Relaxed crystal structures

Sr3WN4 (Pmn21), relaxed in r2SCANh:
{"group": "Pmn2_1", "cell": {"a": 7.912, "b": 6.878, "c": 5.681}, "sites": [["Sr", "2a", 0, 0.1435, 0], ["Sr", "4b", 0.2432, 0.3254, 0.4989], ["W", "2a", 0, 0.8209, 0.4657], ["N", "2a", 0, 0.0872, 0.5452], ["N", "2a", 0, 0.8159, 0.1419], ["N", "4b", 0.2019, 0.6921, 0.5519]]}

Sr24W8PN31 (Cm), relaxed in r2SCANh:
{"group": "Im", "cell": {"a": 11.505, "b": 15.685, "c": 13.975, "beta": 89.61}, "sites": [["Sr", "2a", 0, 0, 0.0718], ["Sr", "2a", 0.4974, 0, 0.0749], ["Sr", "2a", 0.0043, 0, 0.5632], ["Sr", "2a", 0.5276, 0, 0.5785], ["Sr", "4b", 0.2526, 0.2411, 0.4376], ["Sr", "4b", 0.7473, 0.2458, 0.4344], ["Sr", "4b", 0.2456, 0.124, 0.1568], ["Sr", "4b", 0.75, 0.1209, 0.1633], ["Sr", "4b", 0.2417, 0.1316, 0.6853], ["Sr", "4b", 0.76, 0.1219, 0.6698], ["Sr", "4b", 0.4982, 0.1268, 0.3366], ["Sr", "4b", 0.9965, 0.1329, 0.3311], ["Sr", "4b", 0.5066, 0.1299, 0.8436], ["Sr", "4b", 0.9943, 0.1284, 0.8452], ["W", "2a", 0.2269, 0, 0.387], ["W", "2a", 0.7357, 0, 0.4094], ["W", "2a", 0.2367, 0, 0.9166], ["W", "2a", 0.7334, 0, 0.9163], ["W", "4b", 0.485, 0.2519, 0.0924], ["W", "4b", 0.985, 0.2512, 0.0929], ["P", "2a", 0.2765, 0, 0.5479], ["N", "2a", 0.7716, 0, 0.5419], ["N", "2a", 0.2726, 0, 0.0471], ["N", "2a", 0.7758, 0, 0.0461], ["N", "4b", 0.0301, 0.2447, 0.4621], ["N", "4b", 0.5204, 0.2458, 0.46], ["N", "2a", 0.0687, 0, 0.392], ["N", "2a", 0.5762, 0, 0.4081], ["N", "2a", 0.0763, 0, 0.9103], ["N", "2a", 0.5734, 0, 0.9152], ["N", "4b", 0.3254, 0.2515, 0.0916], ["N", "4b", 0.8249, 0.252, 0.0996], ["N", "4b", 0.2744, 0.1016, 0.3307], ["N", "4b", 0.7785, 0.1016, 0.345], ["N", "4b", 0.2846, 0.1029, 0.8576], ["N", "4b", 0.7757, 0.1023, 0.853], ["N", "4b", 0.0257, 0.1471, 0.1505], ["N", "4b", 0.5296, 0.1502, 0.1552], ["N", "4b", 0.0202, 0.1475, 0.6615], ["N", "4b", 0.5392, 0.1531, 0.6614]]}

NaSr23MnW7N32 (Cm), relaxed in r2SCANh:
{"group": "Im", "cell": {"a": 11.702, "b": 15.861, "c": 13.031, "beta": 90.07}, "sites": [["Sr", "2a", -0.0664, 0, 0.0741], ["Sr", "2a", 0.4833, 0, 0.0673], ["Na", "2a", -0.0705, 0, 0.574], ["Sr", "2a", 0.5, 0, 0.5718], ["Sr", "4b", 0.218, 0.2612, 0.4133], ["Sr", "4b", 0.7026, 0.2442, 0.4042], ["Sr", "4b", 0.2022, 0.1161, 0.1339], ["Sr", "4b", 0.7109, 0.1283, 0.1629], ["Sr", "4b", 0.1887, 0.1116, 0.6215], ["Sr", "4b", 0.7278, 0.1279, 0.6533], ["Sr", "4b", 0.4343, 0.1186, 0.3412], ["Sr", "4b", 0.9844, 0.1225, 0.3473], ["Sr", "4b", 0.4432, 0.1272, 0.8271], ["Sr", "4b", 0.9748, 0.1253, 0.8296], ["Mn", "2a", 0.2036, 0, 0.399], ["W", "2a", 0.7106, 0, 0.4015], ["W", "2a", 0.1982, 0, 0.8918], ["W", "2a", 0.7001, 0, 0.9], ["W", "4b", 0.4469, 0.2456, 0.0796], ["W", "4b", 0.9474, 0.2511, 0.0835], ["N", "2a", 0.3031, 0, 0.4909], ["N", "2a", 0.7232, 0, 0.5444], ["N", "2a", 0.2768, 0, 0.0169], ["N", "2a", 0.7178, 0, 0.0446], ["N", "4b", 0.0075, 0.257, 0.4458], ["N", "4b", 0.4852, 0.248, 0.4432], ["N", "2a", 0.0761, 0, 0.4538], ["N", "2a", 0.5544, 0, 0.3816], ["N", "2a", 0.0449, 0, 0.9213], ["N", "2a", 0.5435, 0, 0.8806], ["N", "4b", 0.2889, 0.2409, 0.0696], ["N", "4b", 0.7884, 0.2584, 0.0873], ["N", "4b", 0.2143, 0.0905, 0.3276], ["N", "4b", 0.771, 0.0994, 0.3447], ["N", "4b", 0.2215, 0.1004, 0.8158], ["N", "4b", 0.7612, 0.098, 0.8419], ["N", "4b", -0.0142, 0.1476, 0.1475], ["N", "4b", 0.4932, 0.1516, 0.1587], ["N", "4b", -0.0241, 0.1496, 0.6395], ["N", "4b", 0.509, 0.1536, 0.6474]]}

Sr24MnNbW6N32 (Cm), no spin, relaxed in r2SCANh:
{"group": "Im", "cell": {"a": 11.307, "b": 15.815, "c": 13.748, "beta": 89.97}, "sites": [["Sr", "2a", 0.0048, 0, 0.0708], ["Sr", "2a", 0.4979, 0, 0.0724], ["Sr", "2a", 0.0053, 0, 0.5673], ["Sr", "2a", 0.5, 0, 0.5718], ["Sr", "4b", 0.2508, 0.2478, 0.4271], ["Sr", "4b", 0.7517, 0.2524, 0.4288], ["Sr", "4b", 0.2487, 0.1217, 0.1658], ["Sr", "4b", 0.753, 0.1205, 0.1611], ["Sr", "4b", 0.2497, 0.1212, 0.6632], ["Sr", "4b", 0.7518, 0.1211, 0.6597], ["Sr", "4b", 0.5052, 0.1292, 0.3368], ["Sr", "4b", 0.9972, 0.1255, 0.3388], ["Sr", "4b", 0.5031, 0.1289, 0.8363], ["Sr", "4b", 0.9981, 0.1282, 0.8362], ["Nb", "2a", 0.2407, 0, 0.4099], ["Mn", "2a", 0.7249, 0, 0.4098], ["W", "2a", 0.234, 0, 0.9102], ["W", "2a", 0.7328, 0, 0.9094], ["W", "4b", 0.483, 0.2505, 0.0889], ["W", "4b", 0.9839, 0.2494, 0.0897], ["N", "2a", 0.2758, 0, 0.5504], ["N", "2a", 0.766, 0, 0.529], ["N", "2a", 0.2698, 0, 0.044], ["N", "2a", 0.776, 0, 0.0424], ["N", "4b", 0.0196, 0.2485, 0.4551], ["N", "4b", 0.5258, 0.2519, 0.4568], ["N", "2a", 0.0722, 0, 0.4051], ["N", "2a", 0.5776, 0, 0.4088], ["N", "2a", 0.0714, 0, 0.9054], ["N", "2a", 0.5705, 0, 0.9095], ["N", "4b", 0.3203, 0.2493, 0.0921], ["N", "4b", 0.8215, 0.2501, 0.0919], ["N", "4b", 0.2855, 0.1062, 0.3439], ["N", "4b", 0.7664, 0.0905, 0.351], ["N", "4b", 0.2786, 0.1013, 0.8469], ["N", "4b", 0.7736, 0.1007, 0.8434], ["N", "4b", 0.0224, 0.1481, 0.1558], ["N", "4b", 0.531, 0.1502, 0.1528], ["N", "4b", 0.0228, 0.1476, 0.6524], ["N", "4b", 0.5295, 0.1496, 0.6532]]}

Sr24MnNbW6N32 (Cm), relaxed in r2SCANh:
{"group": "Im", "cell": {"a": 11.293, "b": 15.825, "c": 13.756, "beta": 89.97}, "sites": [["Sr", "2a", 0.0062, 0, 0.0709], ["Sr", "2a", 0.4974, 0, 0.0734], ["Sr", "2a", 0.0039, 0, 0.5676], ["Sr", "2a", 0.5, 0, 0.5718], ["Sr", "4b", 0.2518, 0.2494, 0.4276], ["Sr", "4b", 0.7503, 0.2544, 0.4299], ["Sr", "4b", 0.2493, 0.1213, 0.166], ["Sr", "4b", 0.7531, 0.1206, 0.161], ["Sr", "4b", 0.2486, 0.1215, 0.6646], ["Sr", "4b", 0.7517, 0.121, 0.6609], ["Sr", "4b", 0.508, 0.1292, 0.338], ["Sr", "4b", 0.9947, 0.1268, 0.3394], ["Sr", "4b", 0.5009, 0.1291, 0.8363], ["Sr", "4b", 0.9999, 0.127, 0.837], ["W", "2a", 0.2381, 0, 0.4103], ["Mn", "2a", 0.7254, 0, 0.4102], ["Nb", "2a", 0.2362, 0, 0.9109], ["W", "2a", 0.7317, 0, 0.91], ["W", "4b", 0.4834, 0.2517, 0.0897], ["W", "4b", 0.9829, 0.2506, 0.0903], ["N", "2a", 0.2725, 0, 0.544], ["N", "2a", 0.7677, 0, 0.529], ["N", "2a", 0.2713, 0, 0.0518], ["N", "2a", 0.7738, 0, 0.0432], ["N", "4b", 0.0215, 0.2476, 0.4561], ["N", "4b", 0.5229, 0.251, 0.4572], ["N", "2a", 0.0749, 0, 0.4038], ["N", "2a", 0.578, 0, 0.4097], ["N", "2a", 0.0681, 0, 0.9071], ["N", "2a", 0.5693, 0, 0.9098], ["N", "4b", 0.3207, 0.2496, 0.0934], ["N", "4b", 0.8203, 0.2505, 0.0921], ["N", "4b", 0.2858, 0.1006, 0.3482], ["N", "4b", 0.7667, 0.0902, 0.3512], ["N", "4b", 0.2781, 0.1069, 0.8439], ["N", "4b", 0.7722, 0.1011, 0.8441], ["N", "4b", 0.0228, 0.1503, 0.1581], ["N", "4b", 0.5318, 0.1523, 0.1556], ["N", "4b", 0.0213, 0.1454, 0.6515], ["N", "4b", 0.528, 0.1476, 0.6517]]}

Sr23InW7ReN32 (Cm), relaxed in r2SCANh:
{"group": "Im", "cell": {"a": 11.32, "b": 16.18, "c": 13.454, "beta": 90.15}, "sites": [["In", "2a", -0.0133, 0, 0.0909], ["Sr", "2a", 0.5185, 0, 0.0839], ["Sr", "2a", -0.0035, 0, 0.5782], ["Sr", "2a", 0.5002, 0, 0.5697], ["Sr", "4b", 0.2439, 0.2477, 0.4194], ["Sr", "4b", 0.7566, 0.2476, 0.4257], ["Sr", "4b", 0.2335, 0.1175, 0.1529], ["Sr", "4b", 0.7676, 0.1266, 0.1569], ["Sr", "4b", 0.2454, 0.1193, 0.6615], ["Sr", "4b", 0.7507, 0.1244, 0.6635], ["Sr", "4b", 0.4952, 0.1292, 0.3316], ["Sr", "4b", 1.0048, 0.1231, 0.3345], ["Sr", "4b", 0.4946, 0.1253, 0.8426], ["Sr", "4b", 1.006, 0.1262, 0.8516], ["W", "2a", 0.2317, 0, 0.4099], ["Re", "2a", 0.731, 0, 0.4076], ["W", "2a", 0.2346, 0, 0.9203], ["W", "2a", 0.7385, 0, 0.91], ["W", "4b", 0.4846, 0.2515, 0.091], ["W", "4b", 0.9822, 0.2636, 0.0873], ["N", "2a", 0.2771, 0, 0.5442], ["N", "2a", 0.7661, 0, 0.5405], ["N", "2a", 0.3067, 0, 0.043], ["N", "2a", 0.784, 0, 0.0459], ["N", "4b", 0.0169, 0.246, 0.4532], ["N", "4b", 0.5333, 0.2423, 0.4531], ["N", "2a", 0.0705, 0, 0.4153], ["N", "2a", 0.5727, 0, 0.3982], ["N", "2a", 0.0709, 0, 0.9437], ["N", "2a", 0.5769, 0, 0.9121], ["N", "4b", 0.3219, 0.246, 0.0962], ["N", "4b", 0.8191, 0.2584, 0.0839], ["N", "4b", 0.2698, 0.0992, 0.3416], ["N", "4b", 0.779, 0.095, 0.3473], ["N", "4b", 0.2644, 0.0993, 0.85], ["N", "4b", 0.7804, 0.0998, 0.8466], ["N", "4b", 0.0246, 0.1719, 0.1602], ["N", "4b", 0.5435, 0.1547, 0.1518], ["N", "4b", 0.0201, 0.1476, 0.6569], ["N", "4b", 0.521, 0.1375, 0.6548]]}

Sr24MnNbW6N32 (P1), relaxed in r2SCANh:
{"group": "P1", "cell": {"a": 13.456, "b": 9.658, "c": 9.661, "alpha": 109.21, "beta": 90.21, "gamma": 89.82}, "sites": [["Sr", "1a", 0.06, 0.083, 0.917], ["Sr", "1a", 0.0578, 0.5781, 0.4291], ["Sr", "1a", 0.9387, 0.1729, 0.3395], ["Sr", "1a", 0.9346, 0.6729, 0.8348], ["Sr", "1a", 0.5535, 0.1796, 0.8288], ["Sr", "1a", 0.5553, 0.6729, 0.335], ["Sr", "1a", 0.4407, 0.5843, 0.9144], ["Sr", "1a", 0.4424, 0.0942, 0.4207], ["Sr", "1a", 0.1159, 0.4905, 0.0214], ["Sr", "1a", 0.1167, 0.9881, 0.5156], ["Sr", "1a", 0.8769, 0.2707, 0.7367], ["Sr", "1a", 0.8857, 0.772, 0.233], ["Sr", "1a", 0.6165, 0.2739, 0.2343], ["Sr", "1a", 0.616, 0.774, 0.7302], ["Sr", "1a", 0.3865, 0.9893, 0.0137], ["Sr", "1a", 0.3794, 0.4899, 0.5171], ["Sr", "1a", 0.1985, 0.7526, 0.7642], ["Sr", "1a", 0.196, 0.2365, 0.2504], ["Sr", "1a", 0.7974, 0.0116, 0.9954], ["Sr", "1a", 0.7971, 0.5091, 0.4915], ["Sr", "1a", 0.6969, 0.009, 0.4932], ["Sr", "1a", 0.6976, 0.5081, 0.998], ["Sr", "1a", 0.2988, 0.2539, 0.7488], ["Sr", "1a", 0.2989, 0.7603, 0.2471], ["Mn", "1a", 0.0911, 0.8498, 0.0939], ["W", "1a", 0.0931, 0.3574, 0.6123], ["W", "1a", 0.9063, 0.3567, 0.1044], ["W", "1a", 0.9058, 0.8584, 0.6016], ["Nb", "1a", 0.5964, 0.3656, 0.6051], ["W", "1a", 0.5959, 0.8592, 0.1005], ["W", "1a", 0.3977, 0.361, 0.105], ["W", "1a", 0.3987, 0.8595, 0.6003], ["N", "1a", 0.0359, 0.3493, 0.1806], ["N", "1a", 0.0354, 0.8483, 0.6761], ["N", "1a", 0.9646, 0.4332, 0.6], ["N", "1a", 0.9761, 0.9258, 0.0889], ["N", "1a", 0.5271, 0.4317, 0.0955], ["N", "1a", 0.5278, 0.9317, 0.5913], ["N", "1a", 0.4668, 0.8526, 0.1755], ["N", "1a", 0.4608, 0.3525, 0.6768], ["N", "1a", 0.0964, 0.7031, 0.9465], ["N", "1a", 0.103, 0.2002, 0.4432], ["N", "1a", 0.8995, 0.1903, 0.945], ["N", "1a", 0.8988, 0.692, 0.4417], ["N", "1a", 0.6052, 0.1935, 0.4401], ["N", "1a", 0.6032, 0.6933, 0.9403], ["N", "1a", 0.3878, 0.2007, 0.9392], ["N", "1a", 0.3886, 0.6996, 0.4344], ["N", "1a", 0.1058, 0.2788, 0.7657], ["N", "1a", 0.1025, 0.7899, 0.2388], ["N", "1a", 0.8929, 0.0124, 0.5224], ["N", "1a", 0.8917, 0.5133, 0.0288], ["N", "1a", 0.6073, 0.0144, 0.0223], ["N", "1a", 0.6105, 0.5256, 0.5189], ["N", "1a", 0.3852, 0.7856, 0.7586], ["N", "1a", 0.3824, 0.2817, 0.259], ["N", "1a", 0.1909, 0.4896, 0.5969], ["N", "1a", 0.1849, 0.9615, 0.0756], ["N", "1a", 0.8087, 0.8354, 0.7319], ["N", "1a", 0.8088, 0.3274, 0.2303], ["N", "1a", 0.6973, 0.8342, 0.226], ["N", "1a", 0.6937, 0.3297, 0.7425], ["N", "1a", 0.302, 0.9897, 0.5726], ["N", "1a", 0.3022, 0.4947, 0.0791]]}

Sr24UW7N32 (P1), no spin, relaxed in r2SCANh:
{"group": "P1", "cell": {"a": 13.457, "b": 9.752, "c": 9.76, "alpha": 111.06, "beta": 91.4, "gamma": 88.82}, "sites": [["Sr", "1a", 0.06, 0.083, 0.917], ["Sr", "1a", 0.0596, 0.5865, 0.4127], ["Sr", "1a", 0.9172, 0.1651, 0.3347], ["Sr", "1a", 0.9196, 0.6644, 0.8326], ["Sr", "1a", 0.5353, 0.1648, 0.8333], ["Sr", "1a", 0.5387, 0.6658, 0.3324], ["Sr", "1a", 0.425, 0.5723, 0.9269], ["Sr", "1a", 0.4428, 0.0977, 0.4332], ["Sr", "1a", 0.1056, 0.484, 0.018], ["Sr", "1a", 0.1044, 0.986, 0.5162], ["Sr", "1a", 0.8714, 0.2618, 0.7366], ["Sr", "1a", 0.872, 0.7651, 0.231], ["Sr", "1a", 0.6038, 0.2549, 0.2371], ["Sr", "1a", 0.6027, 0.7814, 0.7378], ["Sr", "1a", 0.3702, 0.9814, 0.0199], ["Sr", "1a", 0.3706, 0.4861, 0.5209], ["Sr", "1a", 0.1842, 0.7372, 0.7601], ["Sr", "1a", 0.1854, 0.2369, 0.2656], ["Sr", "1a", 0.7916, 0.0114, 0.9827], ["Sr", "1a", 0.7922, 0.514, 0.4752], ["Sr", "1a", 0.6868, -0.0067, 0.4989], ["Sr", "1a", 0.6887, 0.4905, 1.0278], ["Sr", "1a", 0.2864, 0.2496, 0.7481], ["Sr", "1a", 0.2872, 0.7584, 0.2516], ["W", "1a", 0.0789, 0.8496, 0.1028], ["W", "1a", 0.0759, 0.352, 0.6035], ["W", "1a", 0.8993, 0.351, 0.0994], ["W", "1a", 0.8973, 0.8527, 0.5984], ["U", "1a", 0.6083, 0.3906, 0.6424], ["W", "1a", 0.5884, 0.8264, 0.0885], ["W", "1a", 0.3857, 0.35, 0.1084], ["W", "1a", 0.3859, 0.8564, 0.5977], ["N", "1a", 0.0279, 0.3496, 0.1805], ["N", "1a", 0.0269, 0.8502, 0.6768], ["N", "1a", 0.944, 0.4246, 0.5981], ["N", "1a", 0.9489, 0.9253, 0.0965], ["N", "1a", 0.5156, 0.415, 0.0985], ["N", "1a", 0.5166, 0.922, 0.5877], ["N", "1a", 0.4594, 0.8237, 0.1578], ["N", "1a", 0.4561, 0.3458, 0.6816], ["N", "1a", 0.0844, 0.6869, 0.9351], ["N", "1a", 0.0808, 0.1894, 0.4367], ["N", "1a", 0.8973, 0.1825, 0.9384], ["N", "1a", 0.8946, 0.6855, 0.4347], ["N", "1a", 0.6128, 0.2008, 0.4584], ["N", "1a", 0.5975, 0.6562, 0.9198], ["N", "1a", 0.3721, 0.1887, 0.94], ["N", "1a", 0.3752, 0.6902, 0.4346], ["N", "1a", 0.0949, 0.2754, 0.7544], ["N", "1a", 0.0953, 0.7739, 0.2548], ["N", "1a", 0.8789, 0.0036, 0.5217], ["N", "1a", 0.8814, 0.5011, 0.0221], ["N", "1a", 0.6026, -0.0142, 0.0231], ["N", "1a", 0.5959, 0.5189, 0.5232], ["N", "1a", 0.3717, 0.7891, 0.7556], ["N", "1a", 0.3765, 0.274, 0.2623], ["N", "1a", 0.1771, 0.4721, 0.577], ["N", "1a", 0.1809, 0.9701, 0.0805], ["N", "1a", 0.7951, 0.8253, 0.7158], ["N", "1a", 0.7929, 0.3274, 0.2133], ["N", "1a", 0.6788, 0.7961, 0.2248], ["N", "1a", 0.6764, 0.2936, 0.7646], ["N", "1a", 0.2954, 0.9897, 0.561], ["N", "1a", 0.2932, 0.4867, 0.0826]]}

Sr24HfOsW6N32 (P1), relaxed in r2SCANh:
{"group": "P1", "cell": {"a": 13.559, "b": 9.704, "c": 9.703, "alpha": 109.29, "beta": 89.63, "gamma": 90.39}, "sites": [["Sr", "1a", 0.06, 0.083, 0.917], ["Sr", "1a", 0.0487, 0.5668, 0.4338], ["Sr", "1a", 0.9287, 0.1669, 0.3556], ["Sr", "1a", 0.9271, 0.6533, 0.8386], ["Sr", "1a", 0.5479, 0.1679, 0.8417], ["Sr", "1a", 0.5552, 0.6552, 0.3514], ["Sr", "1a", 0.436, 0.5667, 0.9284], ["Sr", "1a", 0.4421, 0.0792, 0.4335], ["Sr", "1a", 0.1153, 0.4744, 0.0252], ["Sr", "1a", 0.1126, 0.9791, 0.5277], ["Sr", "1a", 0.8684, 0.2571, 0.7459], ["Sr", "1a", 0.869, 0.7578, 0.2475], ["Sr", "1a", 0.6112, 0.2583, 0.2473], ["Sr", "1a", 0.6136, 0.7612, 0.744], ["Sr", "1a", 0.3847, 0.9745, 0.0288], ["Sr", "1a", 0.3804, 0.4712, 0.5306], ["Sr", "1a", 0.1946, 0.7342, 0.7508], ["Sr", "1a", 0.1934, 0.249, 0.2722], ["Sr", "1a", 0.7903, 0.0078, 1.004], ["Sr", "1a", 0.7901, 0.4951, 0.497], ["Sr", "1a", 0.6895, -0.0028, 0.5079], ["Sr", "1a", 0.6917, 0.492, 1.0114], ["Sr", "1a", 0.2981, 0.2295, 0.7583], ["Sr", "1a", 0.3026, 0.7379, 0.2713], ["Os", "1a", 0.0873, 0.8441, 0.1072], ["W", "1a", 0.0884, 0.3435, 0.6147], ["W", "1a", 0.9043, 0.3463, 0.1117], ["W", "1a", 0.9013, 0.8474, 0.6139], ["Hf", "1a", 0.5942, 0.3557, 0.6228], ["W", "1a", 0.5905, 0.8415, 0.1134], ["W", "1a", 0.3932, 0.3435, 0.1203], ["W", "1a", 0.3958, 0.8432, 0.6176], ["N", "1a", 0.0327, 0.3429, 0.1881], ["N", "1a", 0.0311, 0.8386, 0.6846], ["N", "1a", 0.9604, 0.4182, 0.6077], ["N", "1a", 0.9655, 0.9155, 0.1081], ["N", "1a", 0.5203, 0.4175, 0.1099], ["N", "1a", 0.5221, 0.9222, 0.6124], ["N", "1a", 0.4612, 0.8348, 0.1869], ["N", "1a", 0.4512, 0.3394, 0.6939], ["N", "1a", 0.0955, 0.6905, 0.9476], ["N", "1a", 0.0944, 0.1849, 0.4478], ["N", "1a", 0.9007, 0.1799, 0.9529], ["N", "1a", 0.8925, 0.6816, 0.4543], ["N", "1a", 0.603, 0.1759, 0.4488], ["N", "1a", 0.598, 0.6769, 0.9526], ["N", "1a", 0.382, 0.1848, 0.9543], ["N", "1a", 0.3902, 0.6826, 0.4536], ["N", "1a", 0.1069, 0.2691, 0.7701], ["N", "1a", 0.1048, 0.7782, 0.2566], ["N", "1a", 0.8873, -0.0006, 0.5341], ["N", "1a", 0.8889, 0.5039, 0.039], ["N", "1a", 0.6034, -0.0031, 0.0369], ["N", "1a", 0.6105, 0.5216, 0.5291], ["N", "1a", 0.3782, 0.7704, 0.7751], ["N", "1a", 0.381, 0.2625, 0.272], ["N", "1a", 0.1825, 0.4729, 0.5833], ["N", "1a", 0.1787, 0.9703, 0.0907], ["N", "1a", 0.8077, 0.824, 0.7482], ["N", "1a", 0.8066, 0.3136, 0.235], ["N", "1a", 0.6889, 0.8145, 0.2397], ["N", "1a", 0.6907, 0.3083, 0.7659], ["N", "1a", 0.2941, 0.9624, 0.5858], ["N", "1a", 0.2932, 0.4747, 0.1055]]}
